Relaxed structures: amorphous Zr63Hf30Al7 oxide

A learned potential made each cell by melting and quenching, and DFT then relaxed it at 0 K.

A cell of the glass, with its volume free (Al2Hf10O65Zr21), relaxed in r2SCAN+rVV10:
98
Lattice="10.583 0 0 0 10.583 0 0 0 10.583" pbc="T T T"
O 0.147 1.266 0.035
Zr 6.771 3.074 0.022
O 5.256 1.665 0.105
O 3.34 7.441 0.327
O 6.051 7.65 0.285
O 0.674 6.714 0.397
O 8.254 9.32 0.387
O 7.745 1.268 0.628
O 4.563 4.049 0.639
O 9.826 3.491 0.719
O 2.804 1.645 0.821
O 5.639 9.992 1.19
Zr 10.019 5.325 1.373
O 8.527 6.834 1.479
Zr 1.701 8.163 1.545
Zr 1.018 2.497 1.586
O 0 9.419 1.785
O 3.247 9.468 1.786
O 4.844 6.216 1.94
Zr 4.271 0.757 1.966
O 6.947 3.422 1.995
Zr 5.035 8.259 2
O 1.234 4.486 2.051
Hf 8.65 8.671 2.33
Hf 7.973 1.757 2.655
Zr 5.134 4.43 2.805
O 10.048 1.86 2.869
O 1.509 6.855 3.105
O 6.374 0.758 3.188
O 1.96 1.24 3.204
O 4.368 2.425 3.219
O 6.836 8.327 3.199
O 9.421 4.9 3.428
O 8.706 10.359 3.535
Al 1.732 5.15 3.644
O 4.673 9.603 3.76
Hf 0.207 0.211 3.92
O 3.423 4.684 3.858
O 9.583 7.661 3.875
O 6.429 5.315 4.016
O 1.645 9.284 3.989
O 1.181 3.537 4.322
Zr 8.098 6.199 4.424
Hf 2.918 2.614 4.617
O 8.131 2.422 4.683
Zr 6.682 9.996 4.687
Zr 9.838 3.442 5.047
Zr 0.689 7.646 5.046
Zr 3.314 9.474 5.175
O 1.277 5.686 5.414
O 0.345 1.491 5.461
O 2.863 7.615 5.684
O 3.058 0.892 5.813
O 5.812 1.151 5.818
O 7.575 7.959 5.765
O 0.017 9.571 5.799
O 8.771 5.083 5.926
O 8.06 10.494 6.201
O 3.414 3.775 6.278
O 5.186 9.251 6.29
O 4.988 5.807 6.552
Hf 7.544 1.824 6.718
Zr 2.911 5.793 6.663
O 10.286 7.346 6.905
O 9.329 2.813 7.023
Hf 1.046 0.483 7.068
Zr 5.993 7.493 7.125
Hf 8.964 8.908 7.204
O 6.603 3.657 7.255
Zr 4.69 0.55 7.438
Al 4.865 3.992 7.358
O 2.646 9.777 7.455
Zr 8.355 4.667 7.981
O 7.562 6.544 7.991
O 4.353 2.36 8.154
O 0.017 4.693 8.163
O 10.017 10.525 8.234
O 1.457 1.944 8.27
O 2.179 6.89 8.252
O 6.63 1.001 8.366
O 7.206 8.929 8.552
O 4.742 7.334 8.694
O 3.956 4.763 8.771
Zr 0.282 6.58 8.893
Zr 3.186 8.591 9.137
O 9.588 8.18 9.17
O 4.646 10.033 9.2
Hf 10.518 2.899 9.255
O 8.37 3.058 9.264
Zr 3.417 2.903 9.898
O 9.176 5.667 9.853
O 6.642 5.148 9.988
Zr 7.823 7.242 10.017
Hf 6.576 10.41 10.049
O 1.439 9.145 10.1
O 1.569 3.602 10.256
Zr 10.204 9.986 10.27
Hf 4.786 5.962 10.359

A cell of the glass, with its volume free (Al2Hf10O65Zr21), relaxed in r2SCAN+rVV10:
98
Lattice="10.7516 0 0 0 10.7516 0 0 0 10.7516" pbc="T T T"
Zr 6.822 1.031 0.022
O 6.764 7.64 0.076
Zr 1.18 10.17 0.21
O 3.97 6.232 0.255
O 5.324 10.219 0.297
O 1.389 1.685 0.433
Hf 8.289 8.861 0.533
Zr 0.885 4.095 0.662
O 9.986 10.204 1.003
O 6.093 4.681 1.132
O 9.899 5.186 1.068
O 5.116 1.928 1.162
O 8.193 2.141 1.185
Zr 8.128 4.177 1.192
O 2.987 3.47 1.254
O 1.638 8.421 1.562
O 7.451 10.461 1.676
Zr 10.66 7.076 1.802
O 2.814 10.728 1.895
Zr 3.172 6.914 1.965
O 8.623 7.639 2.081
O 1.548 5.75 2.175
Zr 4.864 10.388 2.23
Hf 4.717 3.808 2.439
Zr 9.141 0.705 2.529
O 0.483 3.269 2.49
O 4.553 8.467 2.578
Zr 1.92 1.825 2.656
O 0.407 0.495 3.109
O 7.912 4.794 3.071
O 4.469 5.737 3.132
O 10.099 6.109 3.497
O 10.661 8.59 3.525
Zr 1.738 9.506 3.549
O 5.948 3.029 3.704
O 3.206 2.964 3.783
Hf 8.161 6.688 3.766
O 5.636 0.233 3.934
O 9.027 2.379 3.852
O 6.82 8.269 4.032
O 2.81 7.716 4.071
Zr 0.134 4.429 4.265
O 2.705 0.46 4.425
O 8.746 10.527 4.365
Zr 5.034 7.251 4.504
Zr 7.421 3.609 4.809
O 0.847 2.553 5.14
O 6.734 5.792 5.126
Zr 6.799 10.08 5.218
O 1.419 5.402 5.302
O 9.26 4.419 5.521
O 9.01 7.191 5.533
Zr 9.948 9.04 5.472
O 1.305 9.175 5.519
Hf 2.822 2.003 5.633
Zr 9.763 1.663 5.709
O 7.645 1.86 6.008
Zr 2.006 7.145 6.014
O 3.976 6.638 6.111
O 5.634 8.497 6.216
O 10.478 0.017 6.502
O 4.525 2.525 6.542
O 8.251 9.373 6.628
Hf 8.056 5.997 6.829
O 6.187 0.095 7.107
O 7.235 4.09 7.218
O 0.11 8.122 7.289
O 2.948 8.699 7.307
O 1.966 1.243 7.384
Hf 6.164 2.063 7.524
Al 4.475 7.805 7.465
O 10.087 2.537 7.574
Zr 1.369 9.879 7.694
O 1.89 6.198 7.924
O 9.599 5.619 8.142
Hf 6.997 9.163 8.123
O 7.201 7.141 8.18
O 4.669 6.375 8.558
Zr 8.806 3.724 8.699
O 5.068 8.952 8.734
Hf 0.738 1.995 8.921
Hf 0.245 6.995 8.994
O 0.219 0.141 9.233
O 5.179 1.206 9.247
O 7.504 2.197 9.174
Hf 3.083 5.359 9.313
O 2.08 3.481 9.442
O 1.388 8.706 9.515
Al 4.453 10.32 9.537
O 4.581 3.898 9.561
O 2.857 0.204 9.738
O 7.721 10.148 9.71
O 7.754 4.88 10.033
O 10.214 3.241 10.091
Zr 6.008 6.004 10.133
Zr 3.668 2.313 10.372
O 1.314 5.86 10.368
O 9.869 7.725 10.567

A cell of the glass, with its volume free (Al2Hf10O65Zr21), relaxed in r2SCAN+rVV10:
98
Lattice="10.7311 0 0 0 10.7311 0 0 0 10.7311" pbc="T T T"
Hf 2.573 7.708 0.155
O 4.297 10.558 0.161
O 6.675 2.473 0.362
Hf 1.382 4.834 0.473
Zr 8.663 3.575 0.668
O 0.579 6.757 0.722
O 2.398 3.135 0.958
O 3.16 5.873 0.951
O 9.661 8.505 1.089
Zr 7.124 6.464 1.384
Hf 0.065 10.341 1.406
O 8.937 5.54 1.509
O 2.095 0.498 1.743
O 6.138 8.449 1.793
O 3.109 8.576 1.877
O 4.206 1.828 1.95
O 10.621 1.624 2.077
O 5.905 5.021 2.078
Hf 6.189 2.051 2.3
O 0.666 4.311 2.279
Zr 3.968 10.402 2.283
O 6.084 0.091 2.494
O 8.126 2.764 2.511
Zr 10.082 6.939 2.476
Zr 1.721 2.373 2.742
O 9.143 10.521 2.703
Zr 4.154 5.508 2.784
O 8.116 7.451 2.901
O 0.729 9.159 3.031
O 1.367 6.627 3.077
Zr 7.498 9.402 3.369
O 2.909 4.088 3.565
O 4.364 7.232 3.697
Zr 9.281 1.665 3.824
Hf 2.49 8.036 4
O 3.487 9.883 4.13
O 5.684 2.401 4.259
Zr 1.009 5.037 4.325
O 9.836 5.554 4.328
O 0.345 2.995 4.404
O 7.711 0.53 4.624
O 2.672 1.706 4.646
Al 0.092 9.631 4.613
O 4.975 5.105 4.845
O 6.643 8.558 4.949
O 9.411 8.675 4.856
O 10.706 0.583 4.996
Hf 4.085 3.271 5.147
O 8.377 2.933 5.395
O 2.104 6.413 5.369
Zr 5.612 7.025 5.538
O 1.435 8.946 5.572
Hf 6.674 1.646 5.969
Zr 1.019 2.001 6.111
O 4.011 8.194 6.13
Zr 3.479 10.233 6.138
O 5.204 0.319 6.292
Zr 9.022 4.681 6.252
O 2.476 3.655 6.425
O 7.664 6.378 6.362
Zr 8.897 8.092 6.71
O 10.387 6.395 6.759
O 5.136 3.104 6.856
O 10.62 3.56 7.134
Zr 1.412 7.285 7.133
O 2.246 0.752 7.198
O 8.219 9.822 7.319
O 5.781 7.421 7.65
O 10.534 1.068 7.824
O 3.229 6.23 7.772
O 7.19 1.679 7.947
O 7.879 4.319 7.893
O 0.011 8.827 7.875
Al 4.083 7.793 8.009
O 2.737 9.11 7.969
Zr 3.558 4.237 8.12
Zr 7.083 6.129 8.614
Hf 1.154 10.388 8.653
Zr 8.537 0.34 8.818
O 5.373 4.928 8.796
O 8.815 7.266 8.789
Hf 0.143 2.821 9.021
Zr 6.416 3.164 9.149
O 1.326 7 9.235
O 1.901 4.008 9.267
O 4.373 2.616 9.403
O 1.501 1.357 9.798
O 4.215 8.026 9.791
O 9.076 2.208 9.854
Zr 10.314 7.984 9.937
O 7.196 10.28 10.034
O 10.044 10.27 10.023
O 7.427 4.77 10.348
O 6.724 7.276 10.326
O 10.364 4.223 10.4
O 1.38 9.325 10.542
Hf 3.297 1.628 10.725
Zr 5.823 9.104 10.665

A cell of the glass, with its volume free (Al4Hf10O68Zr21), relaxed in r2SCAN+rVV10:
103
Lattice="10.9564 0 0 0 10.9564 0 0 0 10.9564" pbc="T T T"
O 2.989 9.516 0.018
O 9.387 0.724 0.098
O 0.885 7.636 0.085
Al 7.085 7.756 0.184
O 6.806 9.714 0.189
O 0.883 2.473 0.496
O 1.142 5.021 0.454
Hf 2.664 3.503 0.63
O 9.453 3.462 0.564
O 6.743 2.492 0.656
O 5.411 7.734 0.785
Zr 4.828 9.762 0.912
O 8.632 7.65 1.048
Zr 0.957 9.629 1.036
Zr 5.038 5.78 1.118
Zr 8.583 10.007 1.158
Hf 10.222 1.885 1.501
O 6.956 5.125 1.679
O 3.184 5.283 1.882
Hf 1.431 6.532 1.887
O 5.006 0.416 2.091
O 0.7 0.397 2.339
O 1.899 8.419 2.286
O 10.185 9.292 2.356
O 8.782 0.582 2.532
Zr 6.288 1.93 2.544
O 2.704 2.936 2.6
O 10.652 6.431 2.765
O 4.751 8.961 2.827
O 7.445 9.005 2.831
O 5.222 3.561 2.854
O 5.229 6.201 3.208
Hf 9.136 7.653 3.167
O 7.799 3.028 3.365
O 10.628 2.449 3.475
Al 6.074 7.847 3.558
Hf 1.675 1.754 3.84
Hf 6.854 4.865 3.794
Zr 3.623 4.383 3.968
O 7.53 6.777 3.992
Zr 10.119 10.693 3.965
O 2.438 6.028 4.242
Zr 4.75 10.344 4.293
O 2.983 0.34 4.354
O 6.159 0.854 4.41
Hf 9.184 2.795 4.88
O 9.627 8.921 4.884
O 8.677 4.741 4.955
O 5.505 8.4 5.147
O 0.602 0.53 5.158
O 8.869 0.736 5.209
O 2.371 3.133 5.175
O 5.427 4.376 5.277
Al 7.225 0.835 5.822
O 10.882 6.685 5.921
O 1.362 8.776 5.885
Zr 1.933 6.771 6.004
O 10.618 3.434 6.146
O 4.005 10.035 6.192
O 7.482 2.523 6.264
Hf 2.075 10.613 6.407
Zr 9.696 5.323 6.729
Al 4.714 8.521 6.729
Zr 10.342 8.746 6.862
O 6.557 10.644 6.87
O 2.433 4.988 7.113
Hf 6.223 3.83 7.161
Zr 1.33 3.206 7.33
O 7.76 5.168 7.29
O 3.352 7.485 7.309
O 2.315 1.379 7.628
O 0.347 10.432 7.582
O 5.358 5.602 7.849
O 9.134 7.206 7.761
O 5.875 8.34 8.028
O 8.995 9.98 8.127
O 4.716 2.987 8.226
O 0.027 4.784 8.214
O 2.802 9.802 8.326
Zr 7.039 6.718 8.38
O 0.56 7.822 8.484
Zr 6.973 10.127 8.714
O 10.771 2.212 8.798
Zr 3.702 4.963 8.8
Hf 10.279 0.291 9.194
O 7.302 1.025 9.245
O 6.993 3.634 9.215
Zr 2.38 8.137 9.349
O 2.111 3.657 9.375
Zr 2.874 0.521 9.478
O 7.895 8.171 9.612
O 4.958 10.954 9.712
Zr 5.691 2.055 9.9
Zr 9.947 7.5 9.889
O 3.433 6.56 9.997
Zr 10.942 3.982 10.092
O 9.36 5.556 10.14
O 6.654 6.127 10.344
O 1.078 10.952 10.258
O 4.5 4.253 10.736
O 10.076 9.421 10.669
O 3.66 1.834 10.844
Zr 7.748 4.35 10.911

A cell of the glass, with its volume free (Al2Hf10O65Zr21), relaxed in r2SCAN+rVV10:
98
Lattice="10.5432 0 0 0 10.5432 0 0 0 10.5432" pbc="T T T"
O 7.898 2.712 0.119
O 3.706 7.165 0.109
O 1.399 9.828 0.096
O 2.142 3.041 0.175
O 10.491 4.623 0.347
O 6.302 7.543 0.273
O 8.947 8.085 0.461
O 3.424 0.977 0.601
O 7.353 10.028 0.702
Zr 1.203 1.187 0.779
Zr 4.377 2.797 0.783
Zr 5.362 5.923 0.98
Hf 2.045 8.115 1.017
O 9.765 0.422 1.275
Zr 5.42 9.066 1.562
Zr 8.696 4.063 1.669
O 1.651 6.236 1.676
Hf 1.713 4.233 1.793
O 3.86 4.648 1.883
O 0.131 2.859 2.118
O 3.351 9.258 2.139
Zr 8.973 9.234 2.232
O 5.663 2.678 2.34
O 0.343 8.307 2.283
O 6.672 5.217 2.457
O 9.365 5.764 2.485
O 4.865 7.271 2.616
O 1.369 0.6 2.683
O 3.066 2.58 2.727
O 5.388 0.07 2.833
O 7.315 8.234 2.934
O 8.192 0.348 3.199
Zr 3.287 0.508 3.327
O 8.359 2.87 3.253
Zr 0.39 6.586 3.38
Hf 10.046 1.454 3.629
Zr 6.692 1.454 3.702
O 1.399 4.805 3.708
Hf 4.478 3.691 3.852
Zr 6.64 6.607 3.912
Al 3.894 7.206 4.185
O 10.163 9.999 4.211
O 2.201 7.633 4.364
O 4.679 5.622 4.507
O 4.573 1.598 4.72
O 1.079 2.105 4.871
O 6.357 3.208 5.009
O 10.055 7.422 4.981
O 5.218 8.073 5.044
O 2.521 10.327 5.154
Hf 0.885 8.999 5.333
O 9.083 1.9 5.527
O 3.265 3.602 5.521
Hf 1.181 4.056 5.539
O 7.636 5.937 5.521
O 6.809 0.466 5.7
O 9.864 4.753 5.681
Hf 8.112 3.719 6.008
Hf 2.084 1.312 6.548
O 2.079 5.61 6.49
O 8.13 8.924 6.505
Zr 6.068 9.158 6.47
Zr 5.532 1.915 6.651
Zr 9.247 6.566 6.769
O 0.39 10.526 6.775
Zr 8.663 0.328 6.916
O 0.586 7.95 7.184
O 4.781 0.01 7.277
O 1.039 2.939 7.296
O 5.7 3.925 7.424
Zr 3.775 4.514 7.38
O 7.582 2.268 7.517
O 3.698 2.255 7.582
O 8.252 4.715 7.77
O 4.057 6.406 8.038
Hf 1.951 6.655 8.225
O 5.949 8.102 8.166
O 0.048 5.561 8.362
O 2.853 8.574 8.436
O 2.127 0.607 8.522
O 7.245 0.026 8.566
O 8.599 7.251 8.578
Zr 0.903 9.497 8.674
O 9.482 10.004 8.931
O 2.47 4.723 8.954
Zr 6.982 3.83 9.129
Al 4.406 7.882 9.105
Hf 4.081 0.525 9.185
Zr 0.743 3.69 9.172
Zr 7.467 8.707 9.495
O 5.375 1.974 9.654
O 10.413 1.906 9.775
O 0.898 7.502 9.857
O 4.863 9.457 10.078
Zr 8.565 0.883 10.239
O 5.267 4.425 10.18
Zr 9.596 6.407 10.157
O 7.875 5.219 10.506

A cell of the glass, with its volume free (Al2Hf10O65Zr21), relaxed in r2SCAN+rVV10:
98
Lattice="10.5726 0 0 0 10.5726 0 0 0 10.5726" pbc="T T T"
O 9.021 1.03 0.068
O 4.799 7.544 0.162
O 3.907 10.425 0.203
O 6.74 9.644 0.367
Zr 5.113 3.48 0.532
O 3.286 2.253 0.6
O 7.869 7.06 0.636
O 2.398 5.649 1.002
Hf 8.025 2.383 1.321
Zr 9.81 7.533 1.503
Zr 2.971 7.644 1.608
O 0.441 2.349 1.662
Zr 2.102 3.731 1.715
Zr 6.329 8.044 1.726
O 1.875 9.511 1.798
Hf 3.203 0.508 1.958
O 6.425 3.27 2.192
O 4.109 4.053 2.244
O 4.508 8.842 2.431
O 8.9 3.812 2.601
O 5.006 0.882 2.703
O 0.997 7.341 2.723
O 9.714 9.258 2.659
O 8.65 1.284 2.895
O 6.063 6.364 2.928
O 8.883 6.628 3.046
O 2.77 2.154 3.264
O 3.372 6.585 3.345
O 6.923 9.239 3.287
O 1.024 4.349 3.403
Zr 10.273 2.576 3.573
Zr 7.724 5.144 3.571
Zr 4.945 2.738 3.739
Hf 0.999 9.37 3.695
O 0.54 0.733 3.987
Hf 8.513 10.209 4.017
O 2.934 10.266 3.968
Hf 1.607 6.071 4.296
Zr 5.171 10.009 4.282
O 5.96 4.318 4.662
Hf 4.864 6.148 4.669
O 6.12 1.297 4.815
O 1.726 8.067 5.215
O 9.927 9.322 5.218
Zr 2.456 1.361 5.319
O 8.668 4.226 5.298
O 4.793 8.097 5.379
O 8.751 1.192 5.533
O 3.83 2.885 5.489
O 6.894 6.417 5.451
O 0.61 2.617 5.596
O 3.059 5.422 5.557
O 0.127 6.023 5.725
O 7.013 9.819 5.797
O 4.068 10.558 6.065
Al 7.123 1.092 6.323
O 1.462 10.434 6.424
Hf 10.489 7.891 6.523
Zr 10.309 4.162 6.725
Zr 7.082 4.672 6.679
Zr 3.129 8.924 6.687
Zr 10.245 0.779 6.811
Zr 6.782 8.04 6.778
O 6.631 2.721 7.107
O 5.072 5.186 7.08
O 8.691 7.6 7.058
Zr 3.322 4.056 7.218
O 2.549 2.139 7.51
O 1.365 4.782 7.738
O 4.699 7.957 7.934
O 8.822 4.664 7.956
O 1.336 7.818 7.953
O 7.731 0.804 8.108
O 10.239 2.368 8.055
O 10.031 9.804 8.124
O 6.979 6.194 8.251
O 5.163 0.556 8.534
O 6.945 8.875 8.619
O 2.976 9.775 8.575
Al 6.267 1.931 8.691
O 4.652 2.974 8.988
Zr 5.11 6.22 9.04
O 3.42 5.254 9.077
Zr 3.292 1.306 9.201
Hf 1.068 9.308 9.437
Zr 5.111 9.379 9.535
Hf 8.339 9.99 9.597
Zr 1.502 5.793 9.664
O 1.277 0.763 9.817
Zr 8.273 5.49 9.843
Hf 10.534 2.314 10.095
O 1.265 3.824 10.283
O 6.19 5.034 10.39
O 10.151 6.156 10.365
O 1.863 7.748 10.427
O 6.538 2.13 10.456
O 8.885 3.659 10.511
O 9.875 8.931 10.482
